Relaxed structures from a DFT study of these cases:
- Zn in place of one Mo atom in the top plane of the stepped Mo(321) surface
- Zn in place of one Mo atom 0.7 Å below the stepped Mo(321) surface
- Zn in place of one Mo atom 2.3 Å below the stepped Mo(321) surface
- Zn in place of one Mo atom 4.0 Å below the stepped Mo(321) surface

They can include metastable forms, forms that only their symmetry keeps from distorting, and reference structures, such as a clean host or a free molecule. Many lattices were held, and may come from another functional. Learned potentials proposed many of the starting structures, and made any amorphous part.

A slab (38 Mo and 1 Zn atoms), relaxed in rev-vdW-DF2 with the first 12 atoms held:
39
Lattice="8.1806 0 0 -3.6358 6.802 0 0 0 23.6" pbc="T T F"
Mo 0.909 1.943 5.5
Mo 3.636 1.943 5.5
Mo 6.363 1.943 5.5
Mo 0 4.373 6.341
Mo 2.727 4.373 6.341
Mo 5.454 4.373 6.341
Mo 0 0 7.183
Mo 2.727 0 7.183
Mo 5.454 0 7.183
Mo -0.909 2.429 8.025
Mo 1.818 2.429 8.025
Mo 4.545 2.429 8.025
Mo -1.849 4.844 8.813
Mo 0.875 4.847 8.809
Mo 3.609 4.838 8.808
Mo 0.88 0.466 9.675
Mo 3.609 0.469 9.687
Mo 6.331 0.468 9.688
Mo -0.009 2.905 10.513
Mo 2.713 2.911 10.53
Mo 5.45 2.909 10.534
Mo -0.905 5.341 11.382
Mo 1.825 5.342 11.371
Mo 4.55 5.348 11.375
Mo 7.291 0.95 12.239
Mo 1.822 0.962 12.224
Mo 4.548 0.954 12.22
Mo 3.627 3.396 13.038
Mo 6.344 3.37 13.005
Mo 0.873 3.398 13.074
Mo -2.747 5.767 13.922
Mo 2.695 5.822 13.916
Mo 0.003 5.857 13.901
Mo -0.03 1.398 14.62
Mo 2.664 1.437 14.62
Mo 5.409 1.489 14.631
Mo 1.825 3.816 15.359
Mo 4.418 3.859 15.371
Zn -0.972 3.855 15.522

A slab (38 Mo and 1 Zn atoms), relaxed in rev-vdW-DF2 with the first 12 atoms held:
39
Lattice="8.1806 0 0 -3.6358 6.802 0 0 0 23.6" pbc="T T F"
Mo 0.909 1.943 5.5
Mo 3.636 1.943 5.5
Mo 6.363 1.943 5.5
Mo 0 4.373 6.341
Mo 2.727 4.373 6.341
Mo 5.454 4.373 6.341
Mo 0 0 7.183
Mo 2.727 0 7.183
Mo 5.454 0 7.183
Mo -0.909 2.429 8.025
Mo 1.818 2.429 8.025
Mo 4.545 2.429 8.025
Mo -1.85 4.847 8.804
Mo 0.878 4.849 8.814
Mo 3.599 4.852 8.815
Mo 0.887 0.465 9.673
Mo 3.61 0.467 9.693
Mo 6.342 0.475 9.686
Mo -0.018 2.912 10.515
Mo 2.712 2.915 10.514
Mo 5.437 2.917 10.519
Mo -0.903 5.341 11.377
Mo 1.822 5.335 11.392
Mo 4.555 5.338 11.371
Mo 7.277 0.946 12.193
Mo 1.803 0.98 12.242
Mo 4.55 0.975 12.219
Mo -1.791 3.362 13.049
Mo 3.639 3.414 13.039
Mo 0.914 3.395 13.05
Mo -2.722 5.804 13.902
Mo -0.039 5.839 13.931
Mo 2.705 5.868 13.926
Mo 2.695 1.416 14.626
Mo 5.351 1.477 14.615
Zn -0.074 1.36 14.883
Mo 1.756 3.774 15.343
Mo -0.996 3.919 15.363
Mo 4.481 3.876 15.36

A slab (38 Mo and 1 Zn atoms), relaxed in rev-vdW-DF2 with the first 12 atoms held:
39
Lattice="8.1806 0 0 -3.6358 6.802 0 0 0 23.6" pbc="T T F"
Mo 0.909 1.943 5.5
Mo 3.636 1.943 5.5
Mo 6.363 1.943 5.5
Mo 0 4.373 6.341
Mo 2.727 4.373 6.341
Mo 5.454 4.373 6.341
Mo 0 0 7.183
Mo 2.727 0 7.183
Mo 5.454 0 7.183
Mo -0.909 2.429 8.025
Mo 1.818 2.429 8.025
Mo 4.545 2.429 8.025
Mo -1.852 4.847 8.812
Mo 0.877 4.847 8.801
Mo 3.601 4.849 8.806
Mo 0.879 0.469 9.673
Mo 3.606 0.459 9.674
Mo 6.339 0.459 9.684
Mo -0.019 2.916 10.543
Mo 2.715 2.906 10.508
Mo 5.428 2.901 10.488
Mo -0.889 5.377 11.348
Mo 1.826 5.344 11.372
Mo 4.563 5.329 11.395
Mo 1.84 0.951 12.224
Mo 4.574 0.989 12.23
Mo 7.289 0.951 12.204
Zn -1.8 3.404 13.011
Mo 0.947 3.395 13.025
Mo 3.629 3.393 13.039
Mo -2.755 5.824 13.922
Mo -0.035 5.757 13.928
Mo 2.7 5.827 13.934
Mo 2.653 1.406 14.635
Mo 5.346 1.406 14.638
Mo -0.123 1.53 14.583
Mo 4.567 3.83 15.292
Mo 1.769 3.824 15.409
Mo -0.779 3.901 15.484

A slab (38 Mo and 1 Zn atoms), relaxed in rev-vdW-DF2 with the first 12 atoms held:
39
Lattice="8.1806 0 0 -3.6358 6.802 0 0 0 23.6" pbc="T T F"
Mo 0.909 1.943 5.5
Mo 3.636 1.943 5.5
Mo 6.363 1.943 5.5
Mo 0 4.373 6.341
Mo 2.727 4.373 6.341
Mo 5.454 4.373 6.341
Mo 0 0 7.183
Mo 2.727 0 7.183
Mo 5.454 0 7.183
Mo -0.909 2.429 8.025
Mo 1.818 2.429 8.025
Mo 4.545 2.429 8.025
Mo 0.869 4.843 8.804
Mo 3.593 4.836 8.792
Mo -1.866 4.854 8.838
Mo 6.352 0.441 9.7
Mo 0.901 0.499 9.666
Mo 3.607 0.472 9.667
Mo -0.019 2.9 10.511
Mo 2.73 2.937 10.533
Mo 5.443 2.885 10.502
Zn 4.545 5.338 11.348
Mo -0.879 5.341 11.376
Mo 1.778 5.341 11.365
Mo 1.801 0.931 12.205
Mo 4.546 0.96 12.222
Mo 7.266 0.982 12.231
Mo 3.618 3.368 13.046
Mo 6.346 3.407 13.021
Mo 0.9 3.391 13.051
Mo -2.734 5.845 13.931
Mo -0.04 5.817 13.936
Mo 2.705 5.81 13.859
Mo -0.071 1.448 14.62
Mo 2.656 1.44 14.636
Mo 5.362 1.431 14.636
Mo 4.519 3.841 15.358
Mo -0.988 3.85 15.365
Mo 1.786 3.855 15.355
